Relaxed crystal structures

Ca6Au5 (Immm), relaxed in r2SCAN:
{"group": "Immm", "cell": {"a": 5.094, "b": 7.21, "c": 15.279}, "sites": [["Ca", "4g", 0, 0.2464, 0], ["Ca", "8l", 0, 0.2519, 0.3324], ["Au", "2b", 0, 0.5, 0.5], ["Au", "4i", 0, 0, 0.1675], ["Au", "4j", 0.5, 0, 0.3359]]}

Ca2NiAu (Amm2), relaxed in r2SCAN:
{"group": "Amm2", "cell": {"a": 4.262, "b": 4.127, "c": 10.695}, "sites": [["Ca", "2a", 0, 0, 0.138], ["Ca", "2b", 0.5, 0, 0.8517], ["Au", "2a", 0, 0, 0.4289], ["Ni", "2b", 0.5, 0, 0.5592]]}

Ca4NiAu3 (Cm), relaxed in r2SCAN:
{"group": "Cm", "cell": {"a": 8.091, "b": 8.907, "c": 5.791, "beta": 110.51}, "sites": [["Ni", "2a", 0.03, 0, 0.12], ["Au", "2a", 0.5329, 0, 0.1627], ["Au", "4b", 0.9601, 0.2378, 0.8522], ["Ca", "4b", 0.317, 0.2528, 0.2811], ["Ca", "2a", 0.179, 0, 0.7074], ["Ca", "2a", 0.6717, 0, 0.7245]]}

Ca4NiAu7 (Pm), relaxed in r2SCAN:
{"group": "Pm", "cell": {"a": 8.1, "b": 4.511, "c": 7.116, "beta": 88.55}, "sites": [["Ca", "1a", 0.54, 0, 0.25], ["Ca", "1a", 0.4442, 0, 0.7552], ["Ca", "1b", 0.0416, 0.5, 0.7455], ["Ca", "1b", 0.9533, 0.5, 0.2449], ["Ni", "1a", 0.1622, 0, 0.0483], ["Au", "1a", 0.1595, 0, 0.4194], ["Au", "1a", 0.8416, 0, 0.5471], ["Au", "1a", 0.8618, 0, 0.9645], ["Au", "1b", 0.6586, 0.5, 0.5495], ["Au", "1b", 0.6519, 0.5, 0.9642], ["Au", "1b", 0.3092, 0.5, 0.0402], ["Au", "1b", 0.3394, 0.5, 0.4643]]}

Ca2NiAu (Pmma), relaxed in r2SCAN:
{"group": "Pmma", "cell": {"a": 4.205, "b": 4.191, "c": 10.791}, "sites": [["Ni", "2e", 0.25, 0, 0.0431], ["Ca", "2f", 0.25, 0.5, 0.8687], ["Au", "2f", 0.25, 0.5, 0.5855], ["Ca", "2e", 0.25, 0, 0.3452]]}

Ca6NiAu5 (P4/mmm), relaxed in r2SCAN:
{"group": "P4/mmm", "cell": {"a": 5.051, "c": 10.734}, "sites": [["Ni", "1a", 0, 0, 0], ["Au", "1c", 0.5, 0.5, 0], ["Ca", "4i", 0, 0.5, 0.1609], ["Au", "2g", 0, 0, 0.3257], ["Au", "2h", 0.5, 0.5, 0.3316], ["Ca", "2e", 0, 0.5, 0.5]]}

Ca4NiAu7 (P1), relaxed in r2SCAN:
{"group": "P1", "cell": {"a": 5.852, "b": 5.787, "c": 9.111, "alpha": 113.25, "beta": 112.69, "gamma": 75.59}, "sites": [["Ca", "1a", 0.795, 0.295, 0.2725], ["Ca", "1a", 0.2065, 0.7039, 0.2325], ["Ca", "1a", 0.7881, 0.2942, 0.7781], ["Ca", "1a", 0.2051, 0.7115, 0.7297], ["Ni", "1a", 0.226, 0.0956, 0.0832], ["Au", "1a", 0.5972, 0.7205, 0.0746], ["Au", "1a", 0.3687, 0.282, 0.3966], ["Au", "1a", 0.7975, 0.8801, 0.4229], ["Au", "1a", 0.2126, 0.1305, 0.5892], ["Au", "1a", 0.6197, 0.6992, 0.5912], ["Au", "1a", 0.3687, 0.2844, 0.9352], ["Au", "1a", 0.8353, 0.8968, 0.9364]]}

Ca2NiAu (P-1), relaxed in r2SCAN:
{"group": "P-1", "cell": {"a": 5.952, "b": 5.945, "c": 5.728, "alpha": 75.4, "beta": 104.1, "gamma": 87.15}, "sites": [["Ni", "2i", 0.1429, 0.0842, 0.1122], ["Au", "2i", 0.3283, 0.3981, 0.8525], ["Ca", "2i", 0.8023, 0.4427, 0.723], ["Ca", "2i", 0.2993, 0.9431, 0.7095]]}

Ca3Ni3Au2 (R-3m), relaxed in r2SCAN:
{"group": "R-3m", "cell": {"a": 5.05, "c": 20.526}, "sites": [["Ni", "9e", 0.5, 0, 0], ["Ca", "6c", 0, 0, 0.0774], ["Ca", "3b", 0, 0, 0.5], ["Au", "6c", 0, 0, 0.2276]]}

Ca2NiAu (Pmmn), relaxed in r2SCAN:
{"group": "Pmmn", "origin": 1, "cell": {"a": 4.285, "b": 4.121, "c": 10.635}, "sites": [["Ni", "2a", 0, 0, 0.3145], ["Ca", "2a", 0, 0, 0.6018], ["Au", "2b", 0, 0.5, 0.8152], ["Ca", "2b", 0, 0.5, 0.112]]}

Ca8Ni3Au5 (Cmm2), relaxed in r2SCAN:
{"group": "Cmm2", "cell": {"a": 8.714, "b": 8.197, "c": 10.749}, "sites": [["Ni", "2a", 0, 0, 0.062], ["Au", "2b", 0, 0.5, 0.0819], ["Au", "4d", 0.2382, 0, 0.9254], ["Ca", "4c", 0.25, 0.25, 0.143], ["Ca", "4e", 0, 0.2556, 0.8517], ["Ni", "4e", 0, 0.2494, 0.5615], ["Au", "4c", 0.25, 0.25, 0.4336], ["Ca", "4d", 0.2463, 0, 0.6398], ["Ca", "2a", 0, 0, 0.3575], ["Ca", "2b", 0, 0.5, 0.366]]}
